Relaxed crystal structures

BaNi3V2O8(OH)2 (R-3m), relaxed in r2SCAN+U:
{"group": "R-3m", "cell": {"a": 5.869, "c": 20.982}, "sites": [["Ba", "3a", 0, 0, 0], ["Ni", "9d", 0.5, 0, 0.5], ["V", "6c", 0, 0, 0.4153], ["O", "6c", 0, 0, 0.2123], ["O", "6c", 0, 0, 0.336], ["O", "18h", 0.1632, 0.8368, 0.5593], ["H", "6c", 0, 0, 0.2592]]}

NiO(OH) (C2/c), relaxed in r2SCAN+U:
{"group": "C2/c", "cell": {"a": 9.653, "b": 5.911, "c": 5.013, "beta": 109.01}, "sites": [["Ni", "4e", 0, 0.1294, 0.25], ["Ni", "4e", 0, 0.6132, 0.25], ["O", "8f", 0.1091, 0.144, 0.6692], ["O", "8f", 0.1051, 0.6097, 0.6387], ["H", "8f", 0.2184, 0.1457, 0.7468]]}

Ni2O2(OH) (C2/m), relaxed in r2SCAN+U:
{"group": "C2/m", "cell": {"a": 15.504, "b": 2.913, "c": 5.101, "beta": 112.64}, "sites": [["Ni", "2a", 0, 0, 0], ["Ni", "2d", 0, 0.5, 0.5], ["Ni", "4i", 0.3328, 0, -0.0175], ["O", "4i", 0.5705, 0, 0.2191], ["O", "4i", 0.927, 0, 0.2162], ["O", "4i", 0.2553, 0, 0.2271], ["H", "4i", 0.2932, 0, 0.4278]]}

Ba4Ni3O9 (Imm2), relaxed in r2SCAN+U:
{"group": "Imm2", "cell": {"a": 5.763, "b": 7.925, "c": 9.978}, "sites": [["Ba", "2a", 0, 0, 0.362], ["Ba", "2b", 0, 0.5, 0.3205], ["Ba", "4d", 0, 0.2546, 0.674], ["Ni", "2a", 0, 0, 1.0113], ["Ni", "4d", 0, 0.34, 0.0091], ["O", "4d", 0, 0.1977, 0.1558], ["O", "8e", 0.2191, 0.1996, 0.9366], ["O", "2b", 0, 0.5, 0.8619], ["O", "4c", 0.7214, 0, 0.5829]]}

Ni3O3(OH) (Imma), relaxed in r2SCAN+U:
{"group": "Imma", "cell": {"a": 5.916, "b": 8.457, "c": 5.678}, "sites": [["Ni", "4a", 0, 0, 0], ["Ni", "4b", 0, 0, 0.5], ["Ni", "4c", 0.25, 0.25, 0.25], ["O", "4e", 0, 0.25, 0.0428], ["O", "4e", 0, 0.25, 0.5242], ["O", "8g", 0.25, 0.0274, 0.25], ["H", "4e", 0, 0.25, 0.6967]]}

Ni3O3(OH) (C2/m), relaxed in r2SCAN+U:
{"group": "C2/m", "cell": {"a": 9.974, "b": 5.886, "c": 5.053, "beta": 104.85}, "sites": [["Ni", "2a", 0, 0, 0], ["Ni", "2b", 0, 0.5, 0], ["Ni", "4e", 0.25, 0.25, 0], ["Ni", "4h", 0, 0.2368, 0.5], ["O", "4i", 0.8794, 0, 0.2295], ["O", "4i", 0.3631, 0, 0.2853], ["O", "8j", 0.1035, 0.2357, 0.2079], ["H", "4i", 0.2941, 0, 0.3917]]}
